Relaxed structures: Fm-3m CeO2(110) on Pnma Sb2S3(100)

2 cells of CeO2(110) on 1 of Sb2S3(100), with [1-10] along [010]; the film is strained by +3.5% and +0.1% in the plane and −1.0% along its normal. The learned potential PET-MAD placed the film on the substrate, for up to three pairs of terminations. DFT then relaxed up to 6 Å on each side of the interface, with the rest of the substrate held and the rest of the film rigid, and the same atoms of each slab alone.

The strained slab of Fm-3m CeO2(110) alone (20 Ce and 40 O atoms), relaxed in r2SCAN+rVV10:
60
Lattice="3.8389 0 0 0 11.2201 0 0 0 30.24" pbc="T T F"
O 1.028 2.979 6.631
O 1.027 5.594 6.643
O 1.028 8.59 6.631
O 1.028 11.205 6.643
Ce 2.936 4.278 6.784
Ce 2.934 9.887 6.784
Ce 1.026 1.471 8.384
Ce 1.027 7.081 8.386
O 2.945 0.066 8.495
O 2.945 2.875 8.491
O 2.945 5.676 8.495
O 2.945 8.485 8.491
O 1.025 0.071 10.385
O 1.025 2.886 10.386
Ce 2.943 4.282 10.425
O 1.025 5.682 10.385
O 1.025 8.496 10.386
Ce 2.944 9.893 10.425
O 2.945 0.078 12.275
Ce 1.025 1.481 12.275
O 2.945 2.883 12.275
O 2.945 5.689 12.275
Ce 1.025 7.091 12.275
O 2.945 8.493 12.275
O 1.025 0.078 14.172
O 1.025 2.883 14.172
Ce 2.945 4.286 14.172
O 1.025 5.689 14.172
O 1.025 8.493 14.172
Ce 2.945 9.896 14.172
O 2.945 0.078 16.07
Ce 1.025 1.481 16.07
O 2.945 2.883 16.07
O 2.945 5.689 16.07
Ce 1.025 7.091 16.07
O 2.945 8.493 16.07
O 1.025 0.078 17.967
O 1.025 2.883 17.967
Ce 2.945 4.286 17.967
O 1.025 5.689 17.967
O 1.025 8.493 17.967
Ce 2.945 9.896 17.967
O 2.945 0.078 19.849
Ce 1.026 1.48 19.794
O 2.945 5.688 19.849
Ce 1.026 7.09 19.794
O 2.944 2.873 19.852
O 2.944 8.483 19.852
O 1.027 0.078 21.739
O 1.024 2.876 21.742
O 1.027 5.688 21.739
O 1.024 8.486 21.742
Ce 2.945 4.28 21.872
Ce 2.945 9.89 21.872
Ce 1.029 1.471 23.447
Ce 1.029 7.081 23.447
O 2.946 0.155 23.59
O 2.938 2.768 23.588
O 2.946 5.765 23.59
O 2.938 8.378 23.588
